Crystal record: BeCd3Te3S (R3m)

BeCd3Te3S was derived from BeHg3Te4 (P-43m; itself a constructed crystal) by replacing 25% of the Te by S in an ordered pattern, then replacing Hg by Cd.

We optimised the atoms and lattice with plane-wave r2SCAN in our DFT code, keeping the symmetry. We then ran the hybrid HSE06 (our DFT code) on the result. For comparison we relaxed it with PBEsol (our DFT code).

Computing times, on virtual CPUs of a shared AMD EPYC server
Method | k-points | One run
r2SCAN (our DFT code) | 6×6×6 | 2 min on 1 CPU
r2SCAN (VASP) | 6×6×6 | not given
PBEsol (our DFT code) | 6×6×6 | 71 s on 1 CPU
TPSS (VASP) | 6×6×6 | not given
TASK (VASP) | 6×6×6 | not given
HISS+SOC (our DFT code) | 6×6×6 | 7.5 min on 16 CPUs
HSE06 (our DFT code) | 6×6×6 | 1.8 min on 8 CPUs
One run is the wall time to compute the 8-atom cell from scratch, at fixed geometry with those k-points, plus any analysis of its bands, orbitals and charges, which differs between methods.

Spin-orbit coupling is left out of the properties listed below, though the crystal holds Te. The formation energy's elemental references include the S8 molecule.

Band gap (eV): r2SCAN gives 1.46, HSE06 gives 1.83, PBEsol gives 1.06
Formation energy (eV/atom): r2SCAN gives −0.571, PBEsol gives −0.410
Volume per atom (Å³): r2SCAN gives 29.12, PBEsol gives 28.24
Harmonic-mean electron mass (m_e): r2SCAN gives 0.148, HSE06 gives 0.151, PBEsol gives 0.117
Harmonic-mean hole mass (m_e): r2SCAN gives 0.43, HSE06 gives 0.46
Highest TO phonon at Γ (cm⁻¹): PBEsol gives 468

In r2SCAN the gap is direct; the valence edge is mainly Te p; the conduction edge is mainly Cd s and Te s.

At 0 K, PBEsol finds no imaginary vibration at the zone centre.

data_BeCd3Te3S
_symmetry_space_group_name_H-M 'R3m'
_symmetry_Int_Tables_number 160
_cell_length_a 8.756
_cell_length_b 8.756
_cell_length_c 10.524
_cell_angle_alpha 90
_cell_angle_beta 90
_cell_angle_gamma 120
loop_
_atom_site_label
_atom_site_fract_x
_atom_site_fract_y
_atom_site_fract_z
Be1 0 0 0.0242
S1 0 0 0.2265
Te1 0.5162 0.0324 0.2589
Cd1 0.159 0.318 0.3241

Be has 1 S at 2.13 and 3 Te at 2.51 Å; Cd has 1 S at 2.62 and 3 Te at 2.80 to 2.84 Å.